Relaxed structures: Pnma CoB(001) on Fm-3m TiC(100)

3 cells of CoB(001) on 5 of TiC(100), with [010] along [011]; the film is strained by +0.6% and −0.1% in the plane and +0.0% along its normal. The learned potential PET-MAD placed the film on the substrate, for up to three pairs of terminations. DFT then relaxed up to 6 Å on each side of the interface, with the rest of the substrate held and the rest of the film rigid, and the same atoms of each slab alone.

The strained slab of Pnma CoB(001) alone (36 B and 36 Co atoms), relaxed in r2SCAN+rVV10:
72
Lattice="3.0589 0 0 0 15.2945 0 0 0 24" pbc="T T F"
Co 1.53 0.811 6.811
Co 1.53 5.909 6.811
Co 1.53 11.008 6.811
B 0.001 2.198 6.872
B 0.001 7.296 6.872
B 0.001 12.395 6.872
Co 1.53 3.196 7.616
B 0.001 4.657 7.565
Co 1.53 8.294 7.616
B 0.001 9.755 7.566
Co 1.53 13.392 7.616
B 0.001 14.854 7.565
B 1.53 5.013 8.586
B 1.53 10.111 8.586
B 1.53 15.209 8.586
Co 0.001 1.388 8.68
Co 0.001 6.486 8.68
Co 0.001 11.584 8.68
B 1.53 2.503 9.586
Co 0.001 3.976 9.556
B 1.53 7.602 9.586
Co 0.001 9.075 9.556
B 1.53 12.7 9.586
Co 0.001 14.173 9.556
Co 1.53 0.685 10.566
B 0.001 2.163 10.557
Co 1.53 5.784 10.566
B 0.001 7.261 10.557
Co 1.53 10.882 10.566
B 0.001 12.359 10.557
Co 1.53 3.25 11.507
B 0.001 4.704 11.513
Co 1.53 8.348 11.507
B 0.001 9.803 11.513
Co 1.53 13.447 11.507
B 0.001 14.901 11.513
Co 0.001 1.404 12.49
B 1.53 5.047 12.488
Co 0.001 6.502 12.49
B 1.53 10.145 12.488
Co 0.001 11.6 12.49
B 1.53 15.243 12.488
B 1.53 2.494 13.439
Co 0 3.962 13.44
B 1.53 7.593 13.439
Co 0 9.06 13.44
B 1.53 12.691 13.439
Co 0 14.159 13.44
Co 1.529 0.688 14.408
B 0.001 2.142 14.405
Co 1.529 5.786 14.408
B 0.001 7.24 14.405
Co 1.529 10.884 14.408
B 0.001 12.338 14.405
Co 1.529 3.263 15.312
Co 1.529 8.362 15.312
Co 1.529 13.46 15.312
B 0 4.737 15.401
B 0 9.835 15.401
B 0 14.933 15.401
Co 0.001 1.436 16.403
B 1.529 5.076 16.394
Co 0.001 6.534 16.403
B 1.529 10.174 16.394
Co 0.001 11.632 16.403
B 1.529 15.272 16.394
B 1.529 2.477 17.146
B 1.529 7.575 17.146
B 1.529 12.673 17.146
Co 3.058 3.824 17.169
Co 3.058 8.922 17.169
Co 3.058 14.02 17.169

The interface (36 B, 30 C, 36 Co and 30 Ti atoms), relaxed in r2SCAN+rVV10:
132
Lattice="3.0589 0 0 0 15.2945 0 0 0 36" pbc="T T F"
C 3.058 0 6.534
C 3.058 3.059 6.534
C 3.058 6.118 6.534
C 3.058 9.177 6.534
C 3.058 12.236 6.534
Ti 1.528 1.53 6.635
Ti 1.528 4.589 6.635
Ti 1.528 7.648 6.635
Ti 1.528 10.707 6.635
Ti 1.528 13.766 6.635
Ti 3.058 0.002 8.724
C 1.528 1.529 8.708
Ti 3.058 3.061 8.724
C 1.528 4.588 8.708
Ti 3.058 6.12 8.724
C 1.528 7.647 8.708
Ti 3.058 9.178 8.724
C 1.528 10.706 8.708
Ti 3.058 12.237 8.724
C 1.528 13.764 8.708
C 3.059 -0.001 10.861
Ti 1.528 1.532 10.869
C 3.059 3.058 10.861
Ti 1.528 4.591 10.869
C 3.059 6.117 10.861
Ti 1.528 7.649 10.869
C 3.059 9.176 10.861
Ti 1.528 10.708 10.869
C 3.059 12.235 10.861
Ti 1.528 13.767 10.869
Ti 3.058 -0.001 12.979
C 1.529 1.546 13.04
Ti 3.058 3.079 13.024
Ti 3.058 6.101 13.021
C 1.529 7.646 13.031
Ti 3.058 9.176 13.006
C 1.529 10.705 13.048
Ti 3.058 12.231 13.001
C 1.529 13.761 13.011
C 1.529 4.576 13.066
C 3.059 0.024 15.104
Ti 1.529 1.543 15.087
Ti 1.528 7.665 15.119
Ti 1.529 10.705 15.134
Ti 1.529 13.757 15.095
Ti 1.528 4.552 15.238
C 3.058 6.108 15.16
C 3.058 9.191 15.215
C 3.058 12.22 15.213
C 3.058 3.022 15.353
Ti 0 15.218 17.095
Ti 3.057 6.231 17.155
Ti 3.058 9.082 17.302
Ti 0 12.336 17.279
C 1.53 13.822 17.308
C 1.528 7.641 17.365
Ti 3.058 3.072 17.564
C 1.526 4.651 17.586
C 1.53 10.698 17.819
C 1.53 1.426 18.145
B 1.53 14.289 18.866
B 1.533 4.146 19.127
B 1.53 9.602 19.053
Co 0.001 10.883 19.148
Co 0.001 0.62 19.185
Co 0.006 5.423 19.228
Co 1.53 7.669 19.433
Co 1.531 2.352 19.93
B 0.001 8.985 19.884
B 0.001 14.021 19.916
B 0.003 3.677 20.052
Co 1.531 12.613 20.059
B 0.004 6.439 20.88
B 0.002 1.288 21.05
Co 1.534 4.936 21.036
Co 1.531 10.143 20.994
B 0.002 11.589 21.045
Co 1.531 15.123 20.978
B 1.532 6.794 21.848
Co 0.002 8.219 21.805
B 1.532 1.635 21.959
Co 0.003 3.101 21.956
B 1.531 11.921 21.991
Co 0.002 13.372 21.958
Co 0.002 0.578 22.928
B 1.532 4.213 22.922
Co 0.003 5.7 22.876
B 1.532 9.3 22.887
Co 0.002 10.76 22.916
B 1.532 14.416 22.914
Co 1.532 2.409 23.879
B 0.003 3.864 23.874
Co 1.532 7.508 23.879
B 0.003 8.962 23.874
Co 1.532 12.606 23.879
B 0.003 14.06 23.874
B 0.003 1.316 24.84
Co 1.531 4.96 24.834
B 0.003 6.414 24.84
Co 1.531 10.058 24.834
B 0.003 11.512 24.84
Co 1.531 15.156 24.834
B 1.532 1.664 25.804
Co 0.002 3.119 25.78
B 1.532 6.763 25.804
Co 0.002 8.217 25.78
B 1.532 11.861 25.804
Co 0.002 13.316 25.78
Co 0.001 0.567 26.764
B 1.531 4.25 26.759
Co 0.001 5.666 26.764
B 1.531 9.348 26.759
Co 0.001 10.764 26.764
B 1.531 14.446 26.759
Co 1.532 2.462 27.676
B 0.002 3.844 27.727
Co 1.532 7.56 27.676
B 0.002 8.942 27.727
Co 1.532 12.658 27.676
B 0.002 14.04 27.727
Co 1.529 4.966 28.68
Co 1.529 10.064 28.68
Co 1.529 15.162 28.68
B 0.001 1.139 28.954
B 0.001 6.237 28.954
B 0.001 11.335 28.954
B 1.53 1.724 29.548
Co 0.004 2.993 29.541
B 1.53 6.822 29.548
Co 0.004 8.091 29.541
B 1.53 11.92 29.548
Co 0.004 13.189 29.541

The strained slab of Pnma CoB(001) alone (36 B and 36 Co atoms), relaxed in r2SCAN+rVV10:
72
Lattice="3.0589 0 0 0 15.2945 0 0 0 24" pbc="T T F"
Co 0.003 0.397 6.828
B 1.532 4.198 6.795
Co 0.003 5.495 6.828
B 1.532 9.296 6.795
Co 0.003 10.593 6.828
B 1.532 14.394 6.795
B 0.003 3.599 7.33
B 0.003 8.698 7.33
B 0.003 13.796 7.33
Co 1.532 2.339 7.625
Co 1.532 7.437 7.625
Co 1.532 12.535 7.625
B 0.003 1.297 8.63
B 0.003 6.395 8.63
B 0.003 11.493 8.63
Co 1.532 5.043 8.664
Co 1.532 10.141 8.664
Co 1.532 15.239 8.664
B 1.532 1.733 9.597
Co 0.003 3.142 9.565
B 1.532 6.831 9.597
Co 0.003 8.241 9.566
B 1.532 11.929 9.597
Co 0.003 13.339 9.565
B 1.532 4.224 10.549
B 1.532 9.322 10.549
B 1.532 14.42 10.549
Co 0.003 0.586 10.56
Co 0.003 5.684 10.56
Co 0.003 10.782 10.56
Co 1.532 2.418 11.524
B 0.003 3.873 11.519
Co 1.532 7.517 11.524
B 0.003 8.971 11.519
Co 1.532 12.615 11.524
B 0.003 14.069 11.519
B 0.003 1.325 12.485
Co 1.532 4.969 12.479
B 0.003 6.423 12.485
Co 1.532 10.067 12.479
B 0.003 11.521 12.485
Co 1.532 15.165 12.479
B 1.532 1.673 13.449
Co 0.003 3.128 13.425
B 1.532 6.771 13.449
Co 0.003 8.226 13.425
B 1.532 11.87 13.449
Co 0.003 13.325 13.425
Co 0.002 0.576 14.409
B 1.531 4.259 14.403
Co 0.002 5.675 14.409
B 1.531 9.357 14.403
Co 0.002 10.773 14.409
B 1.531 14.455 14.403
Co 1.532 2.471 15.321
Co 1.532 7.569 15.321
Co 1.532 12.667 15.321
B 0.002 3.853 15.372
B 0.002 8.951 15.372
B 0.002 14.049 15.372
Co 1.53 4.975 16.325
Co 1.53 10.073 16.325
Co 1.53 15.171 16.325
B 0.001 1.148 16.599
B 0.001 6.246 16.599
B 0.001 11.344 16.599
B 1.531 1.733 17.193
Co 0.004 3.002 17.186
B 1.531 6.831 17.193
Co 0.004 8.1 17.186
B 1.531 11.929 17.193
Co 0.004 13.198 17.186
